Relaxed structures from a DFT study of interstitial H near the interface of amorphous Al2O3 on amorphous InGa3Zn2O8

They can include metastable forms and reference structures, such as a clean host or a free molecule. Learned potentials proposed many of the starting structures, and made any amorphous part.

A periodic cell (Al52Ga30HIn10O158Zn20, charge -1), relaxed in r2SCAN:
271
Lattice="11 0 0 0 11 0 0 0 25.3497" pbc="T T T"
Ga 8.374 3.895 0.228
O 7.889 9.376 0.233
O 0.3 9.906 0.286
In 2.514 3.897 0.438
Zn 7.621 0.347 0.706
Zn 3.621 0.663 0.683
O 5.638 7.182 0.756
Ga 9.606 9.08 0.935
Ga 5.543 5.212 0.959
Ga 3.428 7.336 1.007
O 3.689 5.468 1.137
O 8.963 5.452 1.147
O 5.79 3.167 1.205
In 10.989 6.185 1.228
O 1.515 7.726 1.187
O 8.995 2.799 1.594
O 3.004 2.28 1.666
Zn 10.935 2.86 1.699
O 3.31 10.086 1.722
O 0.379 0.982 1.782
Zn 1.456 9.715 1.917
O 6.294 0.327 2.127
O 9.027 10.554 2.134
O 0.81 4.463 2.284
O 9.889 7.781 2.324
Ga 6.037 2.056 2.616
O 6.021 5.463 2.786
Zn 8.327 6.356 2.784
O 3.941 7.803 2.768
O 7.291 7.967 3.064
Ga 10.32 0.363 3.199
Zn 8.708 3.588 3.297
Ga 5.645 7.256 3.26
Ga 2.828 1.983 3.447
In 7.32 9.99 3.415
Ga 3.865 9.83 3.453
O 0.414 9.82 3.629
O 1.013 6.731 3.841
O 7.303 2.364 3.918
O 4.657 2.478 3.872
Zn 4.823 4.522 3.93
Ga 10.753 8.058 3.948
Ga 1.298 4.819 4.033
O 2.86 0.313 4.112
O 9.995 1.842 4.309
O 8.705 5.168 4.305
O 5.469 9.767 4.337
Zn 2.853 7.133 4.366
O 1.76 2.951 4.532
O 3.135 5.196 4.642
O 8.674 10.627 4.918
O 5.235 7.183 5.1
O 3.059 8.903 5.054
Ga 8.279 1.458 5.242
Zn 1.686 10.299 5.202
Ga 5.431 2.345 5.612
O 5.886 4.157 5.629
O 10.004 7.919 5.588
O 0.507 4.716 5.744
Zn 10.649 2.962 5.873
Ga 4.828 8.853 5.954
O 6.641 1.087 6.148
In 7.78 4.926 6.207
Zn 4.8 5.869 6.374
O 8.733 2.797 6.537
In 2.435 3.861 6.478
Zn 10.728 6.288 6.596
In 8.982 9.397 6.631
O 3.963 2.369 6.733
O 0.58 10.255 6.714
O 6.926 9.002 7.032
O 4.604 10.451 6.966
O 0.901 2.596 7.434
O 9.181 5.656 7.479
O 1.28 7.028 7.483
Ga 6.391 10.759 7.533
O 6.314 5.908 7.617
O 3.634 5.089 7.673
O 4.26 7.995 7.697
Zn 1.216 0.713 7.822
Ga 0.81 8.734 7.809
O 8.442 0.041 8.063
O 10.007 8.77 8.432
Ga 4.292 1.823 8.459
In 7.997 2.206 8.518
Ga 3.844 9.744 8.554
O 6.028 1.217 8.733
Zn 2.866 6.703 8.665
In 6.142 7.725 8.747
O 3.019 0.577 8.843
Ga 5.404 4.76 8.915
O 2.118 9.187 8.981
O 7.101 3.968 9.179
Ga 0.508 3.038 9.268
Zn 8.755 5.113 9.272
O 0.086 0.311 9.45
O 9.689 3.208 9.501
O 5.553 9.709 9.495
O 4.381 3.268 9.602
Ga 9.4 10.759 9.721
O 1.708 4.435 9.768
O 4.828 6.265 9.898
O 7.752 7.144 9.931
Ga 9.443 7.834 9.914
H 1.349 2.014 10.04
Zn 1.706 10.749 10.236
O 10.134 6.23 10.344
Zn 6.249 0.261 10.538
O 8.196 1.015 10.517
Ga 3.01 3.505 10.8
O 2.351 7.042 10.822
O 9.573 9.368 11.018
In 0.835 5.61 11.26
O 2.969 9.945 11.361
In 9.187 2.611 11.602
Ga 4.247 6.5 11.681
O 2.636 2.008 11.789
Zn 7.689 6.272 11.751
O 0.022 3.63 11.954
O 5.382 1.027 12.058
O 3.513 4.783 12.062
Ga 2.236 8.461 12.061
O 8.222 4.465 12.153
O 5.958 7.002 12.321
Zn 3.634 0.374 12.466
O 10.324 1.164 12.803
Ga 1.114 1.648 12.805
Ga 9.758 9.046 12.865
O 8.435 7.759 13.032
O 0.595 8.363 13.028
O 3.501 7.597 13.101
Ga 6.204 1.881 13.407
O 0.63 5.701 13.359
O 1.938 0.123 13.517
Ga 6.663 8.252 13.516
O 8.05 2.131 13.625
O 5.993 3.69 13.682
Al 0.04 4.099 13.673
Zn 4.114 4.178 13.742
Al 7.831 4.093 13.838
O 6.595 10.046 13.786
O 1.237 2.908 14.12
Al 0.721 7.117 14.341
O 9.696 10.049 14.409
Ga 9.461 0.979 14.561
O 9.55 4.066 14.608
O 7.491 5.615 14.795
Al 3.754 7.547 14.903
O 4.205 5.731 15.045
O 5.538 1.38 15.12
O 5.771 7.633 15.104
O 3.362 9.36 15.144
Al 2.009 10.533 15.144
O 2.098 6.834 15.342
Al 6.503 10.861 15.313
O 10.335 7.334 15.362
O 3.308 3.451 15.499
Al 5.881 5.802 15.631
Al 8.77 6.531 15.721
O 8.099 0.384 15.918
O 10.547 1.925 15.912
Al 1.46 2.546 15.866
Al 2.581 5.15 15.9
Al 9.944 9.052 15.95
O 0.677 9.716 16.046
O 2.315 0.997 16.063
O 8.273 8.253 16.1
Al 4.813 2.718 16.158
O 0.884 4.313 16.185
Al 9.87 3.603 16.403
O 5.847 4.144 16.491
O 5.766 9.841 16.523
Al 6.601 8.242 16.741
Al 4.095 9.432 16.763
O 8.151 2.9 16.946
O 9.034 5.219 16.929
O 4.11 7.709 17.022
O 6.725 6.399 17.181
Al 7.372 4.445 17.365
Al 8.054 1.239 17.474
O 2.731 5.343 17.644
O 4.388 1.972 17.664
O 2.943 10.245 17.693
O 1.619 2.556 17.834
Al 1.187 9.663 17.779
Al 2.758 1.067 17.94
O 10.259 9.149 18.119
O 10.368 3.49 18.231
Al 1.255 4.383 18.224
Al 2.948 7.022 18.159
O 1.48 7.997 18.232
O 6.623 0.647 18.33
O 9.435 0.851 18.511
O 6.918 8.569 18.467
O 0.953 0.229 18.621
Al 0.001 1.84 18.58
O 0.199 5.773 18.577
Al 7.331 6.867 18.932
Al 9.552 5.089 18.96
Al 10.833 7.47 18.956
O 7.592 4.811 19.087
O 9.074 6.899 19.099
Al 5.226 1.591 19.213
Al 6.469 10.099 19.384
Al 9.547 10.28 19.361
O 3.491 0.976 19.688
O 4.818 9.387 19.668
O 3.543 6.855 19.793
O 1.949 4.284 20.037
O 6.054 2.944 20.128
O 6.045 6.473 20.096
O 8.048 10.09 20.235
O 0.544 1.914 20.293
Al 1.067 0.169 20.502
Al 6.232 4.732 20.525
O 5.815 0.497 20.626
O 2.196 9.766 20.605
O 9.871 4.73 20.681
O 0.279 7.523 20.678
Al 4.993 7.861 20.652
Al 3.868 10.505 20.684
Al 3.017 5.513 20.792
O 10.52 10.344 20.8
Al 1.403 3.076 21.226
O 4.448 4.628 21.378
Al 6.659 1.853 21.48
Al 0.137 5.849 21.535
Al 1.827 8.166 21.539
O 6.336 8.598 21.642
O 1.895 6.267 21.925
O 3.686 8.222 21.907
Al 7.702 9.581 21.901
O 8.342 2.361 21.97
O 7.274 4.901 22.035
Al 8.963 4.237 22.149
O 2.772 2.472 22.25
O 1.105 0.405 22.3
O 0.507 4.004 22.394
O 4.013 10.95 22.489
Al 10.719 10.186 22.613
Al 4.212 3.425 22.664
O 9.188 9.065 22.732
O 5.711 2.496 22.84
O 9.868 6.051 22.77
O 7.2 0.108 22.861
O 0.911 8.835 23.046
Al 2.579 0.848 23.055
Al 8.534 1.37 23.457
Al 6.659 5.775 23.459
O 5.083 6.39 23.453
Al 4.304 7.917 23.499
Al 5.472 10.803 23.532
Al 9.327 7.484 23.56
O 10.03 0.484 23.891
O 9.331 3.777 23.939
Al 0.098 3.973 24.07
O 7.661 7.117 24.06
O 5.469 9.148 24.173
O 4.103 3.503 24.426
O 2.972 8.026 24.646
O 2.169 0.57 24.71
Al 5.76 2.606 24.766
O 6.7 4.576 24.832
Al 1.145 8.401 24.789
O 5.17 0.882 24.884
O 7.592 1.931 24.858
O 0.983 5.176 24.983
O 10.352 7.713 24.992
O 0.562 2.602 25.09
Al 6.667 8.202 25.096
Al 0.461 0.758 25.249

A periodic cell (Al52Ga30HIn10O158Zn20, charge -1), relaxed in r2SCAN:
271
Lattice="11 0 0 0 11 0 0 0 25.3497" pbc="T T T"
Ga 8.358 3.898 0.228
O 7.851 9.368 0.221
O 0.268 9.895 0.276
In 2.498 3.89 0.432
Zn 7.546 0.328 0.716
Zn 3.592 0.673 0.687
O 5.609 7.174 0.751
Ga 9.566 9.082 0.926
Ga 5.524 5.221 0.972
Ga 3.401 7.324 1.019
O 5.752 3.181 1.21
O 3.664 5.457 1.156
O 8.922 5.459 1.162
O 1.485 7.718 1.206
In 10.957 6.178 1.264
O 8.974 2.816 1.604
O 2.964 2.283 1.683
Zn 10.917 2.858 1.7
O 3.263 10.092 1.72
O 0.333 0.972 1.76
Zn 1.409 9.711 1.908
O 8.954 10.549 2.127
O 6.239 0.345 2.168
O 0.76 4.458 2.334
O 9.833 7.79 2.325
Ga 5.993 2.086 2.627
O 5.971 5.49 2.814
Zn 8.27 6.393 2.776
O 3.894 7.806 2.783
O 7.225 7.989 3.105
Ga 10.248 0.373 3.161
Zn 8.676 3.657 3.278
Ga 5.587 7.274 3.327
Ga 3.807 9.851 3.448
Ga 2.779 2.012 3.468
In 7.249 10.006 3.462
O 0.337 9.824 3.599
O 7.254 2.444 3.917
O 4.607 2.519 3.879
Zn 4.731 4.561 3.92
O 0.907 6.714 3.879
Ga 10.666 8.066 3.965
O 2.807 0.333 4.114
Ga 1.243 4.802 4.094
O 9.959 1.863 4.259
O 8.683 5.226 4.306
Zn 2.755 7.133 4.343
O 5.381 9.769 4.379
O 1.712 2.948 4.584
O 3.07 5.215 4.673
O 8.62 10.69 4.911
O 2.92 8.916 5.031
Zn 1.563 10.343 5.138
Ga 8.247 1.524 5.208
O 5.13 7.225 5.156
Ga 5.401 2.436 5.605
O 5.855 4.239 5.625
O 9.943 7.981 5.619
Zn 10.67 2.878 5.834
O 0.471 4.69 5.831
Ga 4.601 8.863 5.973
O 6.597 1.147 6.125
In 7.763 4.982 6.212
Zn 4.763 5.857 6.398
O 8.705 2.865 6.486
In 2.35 3.871 6.619
Zn 10.689 6.322 6.586
In 9.065 9.572 6.679
O 0.467 10.274 6.662
O 3.961 2.449 6.759
O 4.486 10.471 6.964
O 7.021 9.17 7.16
O 0.871 2.387 7.381
O 1.294 7.064 7.412
Ga 6.251 10.821 7.437
O 9.148 5.719 7.498
O 6.279 6.003 7.634
O 3.583 5.151 7.726
Zn 1.441 0.541 7.781
O 4.176 8.073 7.771
Ga 0.799 8.738 7.756
O 8.769 0.241 8.069
Ga 4.354 1.969 8.496
In 7.971 2.229 8.461
O 10.062 8.848 8.469
Ga 3.809 9.812 8.648
O 6.055 1.225 8.708
Zn 2.836 6.744 8.692
In 6.16 7.831 8.752
O 3.111 0.725 8.895
O 1.966 9.573 8.853
Ga 5.386 4.856 8.968
O 7.056 4.002 9.114
Ga 0.296 2.729 9.162
Zn 8.697 5.127 9.261
O 9.57 3.195 9.508
O 5.484 9.757 9.546
O 4.352 3.379 9.628
O 1.541 3.97 9.612
O 0.206 0.862 9.674
Ga 9.559 10.91 9.756
O 4.859 6.397 9.931
Ga 9.485 7.911 9.936
O 7.76 7.347 9.97
Zn 1.884 0.098 10.385
O 9.969 6.209 10.432
O 1.974 7.007 10.518
Zn 6.256 0.252 10.563
O 8.166 0.95 10.554
Ga 2.994 3.555 10.918
O 9.832 9.479 10.984
In 0.72 5.378 11.108
O 2.99 9.832 11.294
O 2.431 1.818 11.493
In 9.067 2.517 11.661
Zn 8.026 6.314 11.789
Ga 4.694 6.369 11.777
Ga 2.249 8.27 11.843
O 10.898 3.436 11.967
H 2.104 4.453 12.002
O 4.303 4.573 11.963
O 5.332 1.036 12.079
O 8.199 4.423 12.201
O 6.271 6.988 12.416
Zn 3.643 0.249 12.477
O 10.312 0.994 12.82
Ga 1.054 1.624 12.769
O 3.582 7.437 12.887
Ga 9.961 9.174 12.851
O 8.651 7.86 13.008
O 0.721 8.37 13.022
O 0.353 5.694 13.259
Ga 6.214 1.821 13.449
O 1.979 0.137 13.493
O 8.065 2.039 13.622
Al 10.987 4.052 13.645
Ga 6.893 8.275 13.59
Zn 4.209 4.159 13.767
O 6.674 10.064 13.803
O 6.076 3.601 13.92
Al 7.845 4.072 13.896
O 1.241 2.89 14.081
Al 0.677 7.056 14.26
O 9.764 10.02 14.478
Ga 9.485 0.921 14.594
O 9.541 3.968 14.645
Al 3.783 7.491 14.728
O 7.556 5.624 14.828
O 4.274 5.725 15.021
O 2.133 6.742 15.15
O 5.828 7.635 15.089
O 3.396 9.284 15.052
Al 2.044 10.492 15.106
O 5.541 1.32 15.153
Al 6.541 10.843 15.347
O 10.399 7.295 15.426
O 3.352 3.44 15.458
Al 5.931 5.814 15.653
Al 1.476 2.512 15.836
Al 8.821 6.514 15.78
O 10.585 1.885 15.935
Al 2.609 5.127 15.864
O 8.127 0.364 15.953
O 2.347 0.969 16.026
Al 10.011 9.012 15.993
O 0.75 9.673 16.045
Al 4.869 2.723 16.144
O 8.309 8.241 16.097
O 0.914 4.281 16.169
Al 9.89 3.558 16.423
O 5.786 9.812 16.528
O 5.858 4.167 16.554
Al 4.118 9.36 16.688
Al 6.638 8.23 16.753
O 8.165 2.876 16.977
O 9.067 5.181 16.963
O 4.145 7.664 17.027
O 6.779 6.404 17.199
Al 7.395 4.425 17.396
Al 8.077 1.216 17.502
O 4.418 1.974 17.648
O 2.744 5.333 17.61
O 3 10.214 17.633
O 1.655 2.525 17.812
Al 1.253 9.638 17.766
Al 2.804 1.042 17.899
O 10.284 9.121 18.093
O 10.406 3.458 18.236
Al 1.28 4.355 18.2
Al 2.989 6.995 18.161
O 1.517 7.971 18.229
O 6.639 0.629 18.342
O 9.467 0.817 18.518
O 6.96 8.566 18.478
O 1 0.194 18.606
Al 0.042 1.801 18.557
O 0.228 5.747 18.574
Al 7.361 6.862 18.948
Al 10.869 7.445 18.945
Al 9.581 5.068 18.96
O 7.616 4.799 19.111
O 9.107 6.884 19.098
Al 5.24 1.579 19.201
Al 6.482 10.085 19.39
Al 9.557 10.239 19.354
O 3.519 0.948 19.657
O 4.843 9.363 19.689
O 3.561 6.826 19.802
O 1.964 4.26 20.029
O 6.061 2.933 20.128
O 6.064 6.464 20.101
O 8.06 10.081 20.25
O 0.567 1.882 20.278
Al 1.083 0.14 20.491
Al 6.243 4.721 20.524
O 5.821 0.486 20.634
O 2.221 9.748 20.603
O 9.885 4.711 20.686
O 0.301 7.504 20.671
Al 5.006 7.842 20.671
Al 3.891 10.497 20.681
Al 3.021 5.49 20.794
O 10.542 10.3 20.784
Al 1.4 3.058 21.217
O 4.456 4.612 21.383
Al 6.654 1.847 21.484
Al 0.144 5.836 21.535
Al 1.837 8.149 21.54
O 6.348 8.57 21.669
O 1.9 6.243 21.93
O 3.686 8.199 21.917
Al 7.701 9.57 21.913
O 8.335 2.347 21.983
O 7.274 4.887 22.04
Al 8.963 4.223 22.149
O 2.77 2.45 22.238
O 1.103 0.38 22.293
O 0.512 3.983 22.401
O 4.011 10.942 22.492
Al 10.721 10.165 22.603
Al 4.204 3.406 22.66
O 9.19 9.053 22.737
O 5.704 2.481 22.848
O 9.874 6.043 22.769
O 7.192 0.089 22.881
Al 2.571 0.832 23.05
O 0.906 8.811 23.047
Al 8.517 1.351 23.469
Al 6.649 5.76 23.46
O 5.073 6.376 23.465
Al 4.282 7.897 23.514
Al 5.461 10.792 23.543
Al 9.318 7.468 23.561
O 10.025 0.479 23.882
O 9.321 3.782 23.945
Al 0.088 3.974 24.073
O 7.652 7.1 24.063
O 5.438 9.137 24.182
O 4.083 3.488 24.423
O 2.151 0.567 24.707
O 2.945 8.001 24.658
Al 5.747 2.606 24.77
O 6.682 4.565 24.836
Al 1.117 8.378 24.794
O 5.163 0.872 24.904
O 7.576 1.922 24.871
O 0.957 5.174 25.011
O 10.329 7.697 25.002
O 0.551 2.602 25.091
Al 6.642 8.183 25.087
Al 0.437 0.754 25.233

A periodic cell (Al52Ga30HIn10O158Zn20, net moment 1 μB), relaxed in r2SCAN:
271
Lattice="11 0 0 0 11 0 0 0 25.3497" pbc="T T T"
Ga 8.362 3.91 0.234
O 7.865 9.377 0.228
O 0.278 9.909 0.287
In 2.51 3.906 0.434
Zn 7.563 0.331 0.715
Zn 3.599 0.679 0.68
O 5.617 7.197 0.752
Ga 9.582 9.091 0.932
Ga 5.537 5.235 0.964
Ga 3.427 7.345 1.008
O 5.783 3.189 1.213
O 3.679 5.474 1.156
O 8.942 5.47 1.159
In 10.975 6.194 1.243
O 1.507 7.731 1.196
O 8.973 2.825 1.615
O 2.984 2.292 1.674
Zn 10.919 2.872 1.698
O 3.286 10.107 1.73
O 0.353 0.99 1.769
Zn 1.435 9.712 1.907
O 8.98 10.556 2.139
O 6.266 0.345 2.175
O 0.78 4.471 2.319
O 9.863 7.797 2.332
Ga 6.028 2.087 2.624
O 5.999 5.501 2.804
Zn 8.298 6.398 2.777
O 3.921 7.825 2.782
O 7.256 7.993 3.121
Ga 10.281 0.38 3.168
Zn 8.681 3.66 3.289
Ga 5.614 7.282 3.318
Ga 2.811 2.01 3.454
Ga 3.844 9.862 3.453
In 7.281 10.013 3.47
O 0.374 9.834 3.608
O 7.271 2.433 3.948
O 4.638 2.526 3.872
Zn 4.776 4.561 3.914
O 0.96 6.729 3.873
Ga 10.712 8.073 3.963
O 2.85 0.343 4.129
Ga 1.265 4.823 4.069
O 9.995 1.861 4.285
O 8.707 5.228 4.312
Zn 2.806 7.142 4.343
O 5.414 9.783 4.398
O 1.743 2.955 4.568
O 3.107 5.21 4.675
O 8.659 10.676 4.928
O 2.959 8.921 5.053
Zn 1.602 10.342 5.141
Ga 8.299 1.515 5.23
O 5.146 7.227 5.152
Ga 5.469 2.425 5.579
O 5.887 4.238 5.631
O 10.042 7.998 5.644
Zn 10.696 2.925 5.847
O 0.516 4.713 5.811
Ga 4.643 8.869 5.98
O 6.647 1.136 6.138
In 7.797 4.98 6.22
Zn 4.793 5.862 6.399
O 8.754 2.863 6.511
In 2.439 3.869 6.518
Zn 10.743 6.323 6.604
O 4.018 2.414 6.74
In 9.099 9.55 6.686
O 0.557 10.296 6.705
O 4.553 10.455 7.017
O 7.066 9.129 7.181
O 0.952 2.488 7.421
Ga 6.341 10.803 7.443
O 9.18 5.741 7.49
O 1.323 7.054 7.492
O 6.305 5.997 7.633
O 3.633 5.095 7.738
Zn 1.473 0.614 7.762
O 4.222 8.044 7.785
Ga 0.85 8.751 7.785
O 8.747 0.228 8.066
Ga 4.408 1.896 8.455
In 8.023 2.236 8.497
O 10.106 8.898 8.503
O 6.104 1.187 8.722
Zn 2.888 6.713 8.704
Ga 3.866 9.773 8.68
In 6.184 7.801 8.769
O 3.106 0.713 8.912
Ga 5.429 4.819 8.93
O 2.04 9.477 8.936
O 7.114 4.009 9.094
Ga 0.356 2.771 9.185
Zn 8.761 5.163 9.269
O 9.644 3.251 9.534
O 0.223 0.879 9.588
O 4.476 3.289 9.649
O 5.533 9.714 9.599
Ga 9.569 10.918 9.748
O 1.611 3.962 9.821
O 4.862 6.295 9.947
Ga 9.504 7.902 9.932
O 7.797 7.247 9.954
O 10.128 6.248 10.344
Zn 1.872 10.994 10.365
O 8.225 1.028 10.549
Zn 6.315 0.256 10.568
O 2.195 6.92 10.665
Ga 3.072 3.339 10.824
O 9.694 9.477 10.998
In 0.775 5.406 11.205
O 3.121 9.793 11.288
O 2.452 1.734 11.497
H 0.827 10.393 11.517
In 9.17 2.611 11.67
Zn 7.79 6.303 11.744
Ga 4.373 6.391 11.735
Ga 2.212 8.332 11.904
O 5.337 1.053 12.046
O 3.522 4.671 12.039
O 0.003 3.55 12.06
O 8.201 4.469 12.133
O 6.035 6.929 12.387
Zn 3.699 0.198 12.507
O 10.296 1.061 12.816
Ga 1.081 1.514 12.776
Ga 9.83 9.101 12.851
O 3.484 7.495 13
O 8.485 7.825 12.972
O 0.628 8.334 12.978
O 0.701 5.649 13.307
Ga 6.199 1.878 13.405
O 2.019 0.046 13.504
Ga 6.721 8.247 13.526
O 8.043 2.12 13.614
O 5.999 3.687 13.677
Al 0.17 4.062 13.834
Zn 4.12 4.147 13.762
Al 7.842 4.101 13.826
O 6.574 10.045 13.769
O 1.378 2.772 14.03
Al 0.74 7.078 14.276
O 9.725 10.026 14.437
Ga 9.459 0.948 14.579
O 9.55 4.035 14.585
O 7.512 5.617 14.786
Al 3.767 7.518 14.829
O 4.218 5.717 15.014
O 5.533 1.37 15.113
O 5.788 7.624 15.093
O 3.421 9.315 15.111
Al 2.06 10.481 15.149
O 2.117 6.839 15.296
O 10.364 7.297 15.32
Al 6.496 10.851 15.308
O 3.324 3.443 15.508
Al 5.895 5.8 15.622
Al 8.804 6.505 15.711
Al 1.522 2.52 15.809
O 8.089 0.384 15.906
O 10.575 1.914 15.88
O 0.856 4.304 15.857
Al 2.557 5.149 15.855
Al 9.991 9.007 15.947
O 2.346 0.965 16.047
O 0.723 9.671 16.035
O 8.308 8.225 16.091
Al 4.831 2.712 16.162
Al 9.871 3.584 16.372
O 5.864 4.138 16.48
O 5.789 9.815 16.522
Al 6.64 8.225 16.738
Al 4.125 9.368 16.756
O 8.169 2.889 16.95
O 9.056 5.203 16.924
O 4.124 7.655 17.03
O 6.745 6.385 17.177
Al 7.386 4.439 17.359
Al 8.055 1.227 17.47
O 2.661 5.31 17.604
O 4.403 1.964 17.662
O 2.97 10.214 17.658
O 1.642 2.588 17.764
Al 1.217 9.642 17.77
Al 2.777 1.046 17.915
O 10.28 9.139 18.102
O 10.42 3.493 18.19
Al 2.946 6.983 18.15
O 1.492 7.975 18.233
O 6.63 0.636 18.332
Al 1.289 4.351 18.349
O 9.457 0.836 18.48
Al 0.02 1.824 18.526
O 6.943 8.556 18.466
O 0.995 0.235 18.577
O 0.222 5.751 18.593
Al 7.345 6.852 18.931
Al 9.562 5.079 18.951
Al 10.848 7.458 18.955
O 7.609 4.797 19.083
O 9.092 6.887 19.083
Al 5.232 1.58 19.212
Al 9.55 10.267 19.343
Al 6.474 10.082 19.381
O 3.491 0.963 19.671
O 4.821 9.371 19.653
O 3.549 6.811 19.781
O 6.059 2.931 20.135
O 1.979 4.258 20.075
O 6.054 6.457 20.09
O 0.567 1.919 20.243
O 8.056 10.097 20.23
Al 1.085 0.172 20.474
Al 6.24 4.718 20.528
O 5.805 0.481 20.625
Al 4.999 7.847 20.64
O 2.203 9.762 20.594
O 9.879 4.719 20.676
O 0.281 7.52 20.678
Al 3.881 10.498 20.677
Al 3.032 5.51 20.829
O 10.538 10.342 20.77
Al 1.395 3.045 21.253
O 4.462 4.62 21.398
Al 6.66 1.834 21.489
Al 0.13 5.85 21.537
Al 1.823 8.169 21.536
O 6.342 8.594 21.622
O 1.886 6.262 21.935
O 3.684 8.204 21.891
Al 7.701 9.583 21.895
O 8.341 2.357 21.978
O 7.277 4.894 22.036
Al 8.965 4.227 22.149
O 1.101 0.425 22.272
O 2.775 2.463 22.261
O 0.492 3.986 22.403
O 4.008 10.942 22.488
Al 10.719 10.195 22.591
Al 4.216 3.411 22.673
O 9.191 9.07 22.721
O 9.865 6.051 22.769
O 7.193 0.111 22.856
O 5.71 2.476 22.851
O 0.911 8.848 23.041
Al 2.573 0.836 23.05
Al 8.529 1.37 23.468
Al 6.655 5.775 23.454
O 5.08 6.396 23.457
Al 4.291 7.918 23.493
Al 5.465 10.81 23.534
Al 9.323 7.487 23.555
O 10.033 0.489 23.88
O 9.32 3.783 23.95
Al 0.087 3.978 24.08
O 7.656 7.12 24.053
O 5.458 9.151 24.159
O 4.103 3.501 24.434
O 2.959 8.028 24.646
O 2.153 0.564 24.704
Al 5.759 2.608 24.776
O 6.692 4.585 24.836
Al 1.131 8.404 24.787
O 5.171 0.877 24.905
O 7.585 1.925 24.873
O 0.969 5.18 25
O 10.341 7.715 24.994
O 0.556 2.608 25.096
Al 6.651 8.201 25.081
Al 0.445 0.763 25.241
